Relaxed structures from a DFT study of interstitial Zn in SiC (P63mc)

They can include metastable forms and reference structures, such as a clean host or a free molecule. Learned potentials proposed many of the starting structures, and made any amorphous part.

A periodic cell (C48Si48Zn, charge +2), relaxed in DD-RSH-CAM:
97
Lattice="0 0 10.0772 9.2335 5.3309 0 0 10.6619 0" pbc="T T T"
Si 4.626 2.671 0.003
Si 6.133 5.327 0.007
Si 3.084 5.352 0.008
Si 1.537 7.985 0.003
Si 4.63 7.98 0.007
Si 7.683 8.002 0.003
Si 6.176 10.658 0.008
Si 9.226 10.682 0.008
Si 7.679 13.31 0.007
Zn 1.54 0.89 1.271
C 1.537 2.726 1.917
C 4.651 2.686 1.892
C 3.082 5.328 1.894
C 6.152 5.338 1.894
C 9.178 5.3 1.917
C 1.536 7.954 1.891
C 4.608 7.992 1.894
C 7.655 8.017 1.891
C 3.128 10.632 1.919
C 6.154 10.668 1.894
C 9.224 10.658 1.894
C 7.698 13.322 1.894
Si 7.65 4.418 2.544
Si 1.536 4.487 2.545
Si 4.621 4.458 2.535
Si 3.084 7.093 2.535
Si 6.133 7.105 2.535
Si 4.653 9.75 2.544
Si 7.683 9.789 2.535
Si 6.171 12.436 2.535
Si 9.219 12.422 2.535
Si 3.193 1.844 2.629
Si 9.11 7.174 2.627
Si 1.534 9.636 2.628
C 1.536 4.449 4.426
C 4.614 4.443 4.423
C 7.686 4.438 4.425
C 3.077 7.107 4.423
C 6.152 7.106 4.423
C 4.62 9.769 4.426
C 7.692 9.774 4.423
C 6.154 12.437 4.423
C 9.23 12.438 4.423
C 3.085 1.782 4.468
C 9.222 7.113 4.467
C 1.536 9.762 4.468
Si 1.537 2.683 5.061
Si 4.637 2.678 5.067
Si 3.08 5.334 5.05
Si 6.15 5.332 5.05
Si 9.216 5.322 5.061
Si 1.537 7.97 5.067
Si 4.616 7.991 5.051
Si 7.671 8.009 5.067
Si 3.091 10.652 5.061
Si 6.158 10.663 5.051
Si 9.228 10.665 5.05
Si 7.692 13.322 5.051
C 1.537 2.674 6.942
C 4.625 2.671 6.941
C 3.078 5.335 6.932
C 6.151 5.329 6.932
C 9.224 5.326 6.942
C 1.538 7.985 6.941
C 4.619 7.993 6.932
C 7.684 8.002 6.941
C 3.084 10.656 6.943
C 6.158 10.661 6.932
C 9.231 10.666 6.932
C 7.69 13.325 6.932
Si 1.538 0.889 7.518
Si 3.091 3.565 7.548
Si 7.678 6.226 7.548
Si 3.081 8.867 7.548
Si 9.219 8.897 7.548
Si 4.632 11.556 7.548
Si 9.23 14.198 7.548
Si 6.162 3.558 7.567
Si 1.539 6.21 7.568
Si 4.617 6.219 7.562
Si 6.148 8.889 7.568
Si 7.694 11.551 7.562
C 1.539 0.889 9.398
C 3.107 3.581 9.444
C 7.658 6.231 9.444
C 3.086 8.847 9.444
C 9.204 8.911 9.444
C 4.654 11.562 9.444
C 9.224 14.179 9.444
C 6.159 3.556 9.463
C 1.539 6.217 9.463
C 4.617 6.22 9.457
C 6.153 8.887 9.463
C 7.695 11.551 9.457
Si 1.538 2.8 9.983
Si 9.117 5.264 9.982
Si 3.192 10.595 9.98

A periodic cell (C48Si48Zn, charge +1, net moment 1 μB), relaxed in DD-RSH-CAM:
97
Lattice="0 0 10.0772 9.2335 5.3309 0 0 10.6619 0" pbc="T T T"
Si 0.002 5.328 0.011
Si 3.083 5.328 0.011
Si 6.162 5.335 0.012
Si 4.615 7.999 0.012
Si 6.155 10.667 0.011
Si 7.701 13.329 0.012
C 1.54 2.683 1.877
C 3.087 5.32 1.898
C 6.16 5.343 1.9
C 1.544 7.918 1.866
C 4.608 7.993 1.899
C 7.629 8.038 1.866
C 3.093 10.652 1.878
C 6.152 10.673 1.898
C 9.227 10.654 1.899
C 7.708 13.324 1.899
C 4.679 13.362 1.863
C 9.219 15.983 1.877
Si 3.176 1.834 2.423
Si 9.131 7.162 2.415
Si 1.534 9.655 2.417
Si 1.54 4.45 2.511
Si 4.627 4.461 2.526
Si 3.091 7.082 2.526
Si 6.131 7.109 2.529
Si 4.625 9.768 2.51
Si 7.679 9.796 2.527
Si 6.178 12.437 2.525
Si 9.222 12.417 2.528
Si 7.687 15.099 2.512
Zn 1.537 0.887 3.68
C 3.118 1.8 4.445
C 4.613 4.442 4.42
C 7.662 4.423 4.418
C 1.537 4.477 4.417
C 3.08 7.107 4.42
C 6.153 7.103 4.422
C 9.186 7.13 4.441
C 1.534 9.721 4.442
C 4.646 9.754 4.417
C 7.696 9.775 4.42
C 6.154 12.435 4.42
C 9.228 12.438 4.422
Si 3.087 5.34 5.049
Si 6.169 10.664 5.049
Si 4.647 2.683 5.062
Si 1.537 2.783 5.136
Si 6.14 5.333 5.051
Si 9.129 5.27 5.136
Si 1.538 7.956 5.063
Si 4.62 7.982 5.05
Si 7.66 8.015 5.063
Si 3.179 10.601 5.136
Si 9.223 10.671 5.051
Si 7.689 13.312 5.05
C 4.623 2.669 6.942
C 3.082 5.329 6.934
C 6.155 5.334 6.935
C 1.538 7.986 6.942
C 4.614 7.993 6.935
C 7.685 8 6.942
C 6.157 10.665 6.934
C 9.229 10.66 6.935
C 7.697 13.324 6.935
C 1.538 2.677 6.974
C 9.224 5.325 6.974
C 3.088 10.654 6.973
Si 3.095 3.563 7.583
Si 1.54 6.206 7.568
Si 4.618 6.219 7.574
Si 7.679 6.229 7.584
Si 0.001 8.865 7.584
Si 3.079 8.864 7.582
Si 6.145 8.891 7.569
Si 9.217 8.895 7.583
Si 1.541 11.551 7.579
Si 4.634 11.559 7.583
Si 7.696 11.55 7.574
Si 6.168 14.222 7.569
C 3.094 3.556 9.464
C 6.178 3.566 9.454
C 1.544 6.201 9.454
C 4.622 6.221 9.466
C 7.693 6.232 9.466
C 0.011 8.875 9.466
C 3.077 8.874 9.463
C 6.143 8.897 9.455
C 9.225 8.888 9.463
C 1.544 11.552 9.463
C 4.627 11.562 9.463
C 7.699 11.552 9.466
Si 1.539 2.679 10.067
Si 9.227 5.327 10.069
Si 1.543 7.97 10.059
Si 7.675 8.012 10.059
Si 3.091 10.654 10.067
Si 4.644 13.342 10.057

A periodic cell (C48Si48Zn), relaxed in DD-RSH-CAM:
97
Lattice="0 0 10.0772 9.2335 5.3309 0 0 10.6619 0" pbc="T T T"
Si 6.152 5.32 0.005
Si 1.55 8.058 0.039
Si 4.592 8.056 0.042
Si 6.179 10.632 0.004
Si 9.23 10.652 0.004
Si 9.199 15.965 0.004
Si 3.069 6.282 0.522
C 1.536 2.673 1.871
C 4.61 2.673 1.87
C 0.002 5.343 1.892
C 6.145 5.344 1.892
C 9.215 5.344 1.887
C 1.495 8.05 1.948
C 7.694 8.007 1.883
C 3.072 10.673 1.887
C 6.165 10.675 1.887
C 7.684 13.336 1.882
C 4.653 8.05 1.952
C 3.075 5.361 2.071
Si 3.071 1.787 2.502
Si 1.527 4.443 2.527
Si 4.617 4.442 2.528
Si 7.687 4.446 2.517
Si 6.159 7.129 2.534
Si 9.22 7.115 2.498
Si 1.514 9.81 2.536
Si 4.628 9.809 2.536
Si 7.691 9.778 2.518
Si 6.156 12.445 2.498
Si 9.216 12.459 2.532
Si 3.072 7.213 2.626
C 3.071 1.785 4.394
C 1.521 4.434 4.421
C 4.623 4.434 4.422
C 6.147 7.107 4.426
C 9.209 7.098 4.385
C 1.534 9.793 4.426
C 4.609 9.794 4.426
C 7.688 9.767 4.411
C 6.167 12.429 4.386
C 9.229 12.438 4.426
C 7.689 15.098 4.41
C 3.072 7.137 4.495
Si 1.507 2.646 4.992
Si 3.073 5.321 5.027
Si 6.158 5.327 5.033
Si 9.22 5.331 5.033
Si 7.689 7.992 5.036
Si 3.072 10.68 5.039
Si 6.158 10.662 5.034
Si 9.222 10.658 5.033
Si 4.636 13.308 4.992
Si 7.689 13.322 5.035
Si 1.524 8.02 5.055
Si 4.621 8.021 5.053
C 1.474 2.6 6.856
C 3.073 5.295 6.924
C 6.16 5.324 6.92
C 1.524 8.019 6.934
C 4.619 8.019 6.933
C 7.691 7.986 6.926
C 6.167 10.642 6.92
C 3.072 10.668 6.921
C 9.22 10.656 6.92
C 4.668 13.262 6.856
C 7.685 13.317 6.925
C 9.212 15.973 6.92
Si 3.071 3.277 7.423
Si 1.489 6.255 7.513
Si 4.661 6.257 7.511
Si 7.696 6.212 7.563
Si 3.073 8.905 7.561
Si 6.168 8.882 7.574
Si 9.229 8.874 7.55
Si 1.51 11.51 7.562
Si 4.636 11.51 7.561
Si 7.685 11.543 7.562
Si 6.149 14.204 7.551
Si 9.21 14.213 7.574
Zn 3.092 4.934 8.977
C 3.072 3.092 9.269
C 0.009 3.545 9.444
C 6.137 3.542 9.445
C 1.488 6.263 9.44
C 4.664 6.263 9.444
C 3.072 8.937 9.432
C 7.684 6.212 9.454
C 6.17 8.876 9.461
C 1.484 11.485 9.455
C 4.664 11.483 9.454
C 7.701 11.541 9.453
C 9.204 14.211 9.46
Si 1.515 2.591 10.055
Si 7.691 7.985 10.075
Si 3.072 10.677 10.068
Si 4.628 13.249 10.054
Si 7.684 13.317 10.075

A periodic cell (C48Si48Zn, charge +1, net moment 1 μB), relaxed in HSE06:
97
Lattice="0 0 10.0772 9.2335 5.3309 0 0 10.6619 0" pbc="T T T"
Si 1.508 2.647 0.023
Si 1.536 8.012 0.011
Si 4.619 8.036 0.025
Si 7.701 8.012 0.011
Si 0.017 10.66 0.011
Si 3.07 10.652 0.011
Si 6.167 10.652 0.011
Si 9.221 10.66 0.01
Si 7.73 13.309 0.024
Si 2.977 5.393 0.098
Si 6.262 5.392 0.1
Si 4.62 13.21 0.099
C 1.532 2.661 1.901
C 3.067 5.338 1.935
C 6.167 5.337 1.938
C 1.54 7.999 1.896
C 4.617 8.005 1.903
C 7.694 7.999 1.895
C 0.002 10.66 1.895
C 3.075 10.662 1.895
C 6.159 10.662 1.896
C 9.232 10.66 1.895
C 4.618 13.316 1.936
C 7.703 13.323 1.903
Si 3.06 1.766 2.542
Si 1.52 4.433 2.541
Si 4.615 4.442 2.54
Si 0.01 7.102 2.532
Si 3.076 7.128 2.543
Si 6.156 7.129 2.543
Si 9.223 7.102 2.53
Si 1.538 9.773 2.534
Si 4.616 9.785 2.532
Si 7.694 9.773 2.535
Si 6.172 12.427 2.543
Si 7.713 15.094 2.543
C 3.066 1.777 4.421
C 1.532 4.433 4.421
C 4.615 4.443 4.423
C 0.016 7.099 4.418
C 3.083 7.12 4.423
C 6.149 7.12 4.425
C 9.218 7.1 4.416
C 1.539 9.774 4.426
C 4.616 9.793 4.418
C 7.694 9.775 4.426
C 6.168 12.439 4.423
C 7.702 15.094 4.425
Si 1.518 2.654 5.02
Si 3.066 5.34 5.027
Si 6.165 5.337 5.028
Si 4.614 8.023 5.022
Si 7.691 7.999 5.048
Si 0 10.659 5.048
Si 3.076 10.667 5.05
Si 6.158 10.668 5.05
Si 4.618 13.314 5.027
Si 7.716 13.313 5.023
Si 0.004 5.328 5.05
Si 1.544 7.996 5.05
C 1.483 2.633 6.903
C 0.001 5.321 6.937
C 3.057 5.342 6.912
C 6.175 5.343 6.909
C 1.544 8.001 6.937
C 7.684 7.998 6.936
C 4.611 8.063 6.907
C 3.07 10.668 6.937
C 6.162 10.665 6.937
C 4.615 13.303 6.912
C 7.751 13.289 6.908
C 9.23 15.983 6.937
Si 2.989 3.502 7.467
Si 1.528 6.225 7.549
Si 4.62 6.321 7.46
Si 4.616 11.539 7.55
Si 6.245 14.167 7.459
Si 7.702 6.224 7.552
Si 0.019 8.884 7.566
Si 3.065 8.905 7.564
Si 6.165 8.9 7.565
Si 9.214 8.887 7.562
Si 1.532 11.533 7.562
Si 7.707 11.529 7.564
Zn 4.621 4.444 8.741
C 3.038 3.531 9.486
C 0.002 3.559 9.457
C 1.512 6.239 9.457
C 7.729 6.239 9.458
C 4.622 6.271 9.486
C 0.003 8.89 9.459
C 3.077 8.886 9.459
C 6.161 8.885 9.459
C 1.545 11.55 9.457
C 4.62 11.517 9.457
C 7.695 11.549 9.459
C 6.204 14.194 9.485

A periodic cell (C48Si48Zn, charge +1, net moment 1 μB), relaxed in DD-RSH-CAM:
97
Lattice="0 0 10.0772 9.2335 5.3309 0 0 10.6619 0" pbc="T T T"
Si 1.511 2.648 0.021
Si 1.538 8.011 0.012
Si 4.621 8.035 0.023
Si 7.702 8.012 0.012
Si 0.017 10.66 0.012
Si 3.072 10.654 0.012
Si 6.168 10.653 0.012
Si 9.224 10.661 0.012
Si 7.73 13.31 0.023
Si 2.985 5.39 0.095
Si 6.26 5.39 0.097
Si 4.622 13.216 0.096
C 1.532 2.661 1.9
C -0.001 5.327 1.897
C 3.069 5.337 1.934
C 6.166 5.337 1.937
C 1.542 7.999 1.897
C 4.616 8.004 1.903
C 7.694 8 1.897
C 0.001 10.659 1.896
C 3.074 10.662 1.897
C 6.159 10.664 1.897
C 4.618 13.317 1.935
C 7.702 13.323 1.903
Si 3.061 1.767 2.542
Si 1.522 4.433 2.542
Si 4.615 4.442 2.543
Si 0.01 7.102 2.531
Si 3.076 7.126 2.544
Si 6.155 7.128 2.544
Si 9.222 7.101 2.529
Si 1.537 9.772 2.536
Si 4.616 9.785 2.531
Si 7.693 9.774 2.536
Si 6.171 12.428 2.545
Si 7.711 15.094 2.545
C 3.065 1.777 4.423
C 1.532 4.434 4.422
C 4.614 4.443 4.426
C 0.016 7.098 4.417
C 3.081 7.118 4.425
C 6.148 7.12 4.427
C 9.216 7.1 4.414
C 1.537 9.774 4.428
C 4.615 9.794 4.416
C 7.693 9.775 4.428
C 6.165 12.44 4.426
C 7.699 15.094 4.428
Si 1.515 2.654 5.017
Si 3.067 5.339 5.029
Si 6.163 5.337 5.032
Si 4.612 8.024 5.02
Si 7.691 7.998 5.049
Si 4.617 13.316 5.03
Si 7.716 13.312 5.021
Si 9.231 15.99 5.048
Si 0.004 5.328 5.052
Si 1.544 7.996 5.051
Si 3.076 10.667 5.051
Si 6.157 10.668 5.05
C 1.472 2.627 6.899
C 0.004 5.319 6.938
C 3.063 5.336 6.921
C 6.167 5.338 6.918
C 1.546 7.999 6.938
C 7.679 7.996 6.937
C 4.607 8.076 6.905
C 3.068 10.672 6.938
C 6.162 10.668 6.938
C 4.614 13.312 6.92
C 7.76 13.28 6.906
C 9.226 15.98 6.937
Si 2.97 3.49 7.465
Si 4.622 6.342 7.454
Si 6.264 14.157 7.451
Si 1.529 6.223 7.551
Si 7.7 6.223 7.555
Si 0.024 8.882 7.568
Si 3.062 8.911 7.565
Si 6.166 8.905 7.567
Si 9.209 8.886 7.563
Si 1.529 11.529 7.563
Si 4.615 11.541 7.552
Si 7.712 11.523 7.566
Zn 4.623 4.445 8.691
C 3.044 3.534 9.482
C 0.005 3.559 9.458
C 1.516 6.239 9.459
C 7.729 6.239 9.459
C 4.625 6.268 9.482
C 0.005 8.89 9.461
C 3.079 8.887 9.46
C 6.163 8.886 9.46
C 4.622 11.52 9.459
C 7.697 11.549 9.461
C 1.546 11.55 9.458
C 6.203 14.197 9.48
